Relaxed surfaces of SiIn4SeTe3 (Pa-3)

Miller indices refer to the conventional cell with roughly a = 12.9 Å. A slab's termination, or an adsorbate's site, needn't be the most stable one. Unless it was free, the lattice is the bulk crystal's, which may come from another functional.

A (201) slab (64 In, 16 Se, 16 Si and 48 Te atoms), relaxed in r2SCAN+rVV10 with the first 54 atoms held:
144
Lattice="12.9269 0 0 0 28.9055 0 0 0 25.8257" pbc="T T F"
Te 2.201 15.226 10.742
Se 5.471 24.456 10.872
Te 12.07 27.189 10.887
In 2.871 23.999 10.977
Te 9.907 6.32 11.098
Te 8.664 15.036 11.122
In 0.631 2.227 11.304
In 12.296 15.116 11.328
Te 4.263 2.307 11.509
Te 3.02 11.023 11.533
Te 0.857 19.06 11.744
In 10.056 22.25 11.654
Se 7.456 21.793 11.759
In 7.094 1.905 11.948
Te 10.726 2.117 11.889
Te 0.857 4.987 11.934
Si 5.156 6.917 11.9
In 5.769 11.522 12.036
In 9.335 8.925 12.218
In 3.657 18.598 12.19
In 5.769 26.619 12.358
Te 3.02 27.32 12.455
Si 7.771 28.321 12.452
In 3.657 4.907 12.571
Se 11.934 9.115 12.647
Se 5.471 14.009 12.875
In 10.121 18.218 12.951
Si 1.308 23.709 13.07
Te 9.483 24.71 13.066
In 12.233 25.411 13.164
In 10.121 4.526 13.332
In 2.871 14.199 13.303
In 12.233 11.603 13.486
Si 11.619 16.207 13.621
Te 7.321 18.138 13.588
Te 4.263 21.007 13.633
In 0.631 21.22 13.573
Se 0.992 1.332 13.762
Te 7.321 4.065 13.778
In 3.592 0.874 13.867
Te 9.483 12.101 13.989
Te 10.726 20.818 14.013
In 5.833 8.008 14.194
In 7.094 20.897 14.218
Te 2.201 8.088 14.4
Te 3.444 16.805 14.424
In 9.335 28.031 14.545
Te 5.606 24.841 14.634
Se 11.934 27.574 14.65
In 12.296 7.686 14.839
Te 8.664 7.898 14.779
Te 5.606 10.768 14.824
Si 1.308 12.698 14.791
In 0.694 17.303 14.926
Si 1.426 12.042 6.888
Te 9.61 13.658 7.277
Si 11.717 4.457 7.534
Se 1.149 18.947 7.508
Te 6.979 21.268 7.697
Te 7.395 6.633 7.753
Te 4.341 9.445 7.797
In 12.068 27.995 7.835
Te 10.45 9.383 7.858
In 12.494 13.572 7.906
In 10.292 6.591 8.015
Te 9.54 0.468 8.058
In 0.222 10.081 8.116
Te 3.399 5.173 8.214
In 2.475 2.692 8.348
Te 8.803 25.47 8.31
In 9.203 22.6 8.384
Te 5.726 13.324 8.618
Te 2.261 25.419 8.597
Te 5.395 28.51 8.673
In 6.921 9.183 8.769
In 3.187 12.115 8.828
Se 12.363 16.119 8.837
In 3.308 18.813 8.795
In 9.799 16.095 8.853
In 12.346 25.168 8.901
In 6.151 25.938 8.883
Si 0.949 0.788 9.087
In 0.628 5.593 9.07
In 10.188 3.107 9.245
Te 3.222 21.727 9.225
In 0.564 20.785 9.273
Si 11.555 22.626 9.464
Se 7.479 3.248 9.672
In 2.823 28.026 9.712
Se 0.999 8.15 9.753
In 9.106 12.514 9.879
Te 9.844 18.835 10.044
In 7.127 19.733 10.074
Si 5.24 17.9 10.265
In 3.573 8.436 10.367
In 9.301 27.792 10.393
In 7.125 5.746 10.514
In 5.698 15.296 10.534
Te 11.919 12.365 10.692
Si 7.813 10.479 10.801
In 2.767 24.514 15.127
In 10.055 14.627 15.223
Si 11.71 5.155 15.264
In 0.659 3.338 15.477
Te 3.355 4.288 15.498
In 2.728 10.643 15.584
Se 7.419 14.854 15.732
Se 0.834 19.785 15.815
In 9.249 24.119 15.821
Si 5.087 0.533 16.023
In 7.008 2.371 16.246
In 3.404 20.17 16.193
Te 9.671 1.414 16.289
In 7.212 17.409 16.331
In 9.394 10.381 16.358
Si 7.738 22.108 16.403
Si 4.636 17.894 16.584
Te 11.955 23.86 16.598
In 5.762 26.94 16.64
In 3.298 6.969 16.664
Se 5.865 6.987 16.672
In 9.788 4.302 16.767
Te 12.103 9.719 16.753
In 0.165 13.768 16.819
Te 8.612 26.671 16.877
Te 2.063 26.526 17.016
In 2.723 0.351 17.055
In 9.669 20.641 17.259
In 6.82 12.903 17.409
Te 3.089 22.629 17.451
In 5.796 23.455 17.475
In 11.989 27.384 17.548
Te 9.614 17.919 17.587
In 5.944 9.479 17.717
In 3.447 15.912 17.682
Te 0.702 16.381 17.742
Te 0.553 1.786 17.838
Te 10.596 13.569 17.818
Se 7.608 4.211 18.014
Te 4.063 13.33 18.095
Te 3.058 9.422 18.211
Se 11.698 21.885 18.212
Si 8.004 10.889 18.54
Se 5.559 25.565 18.844
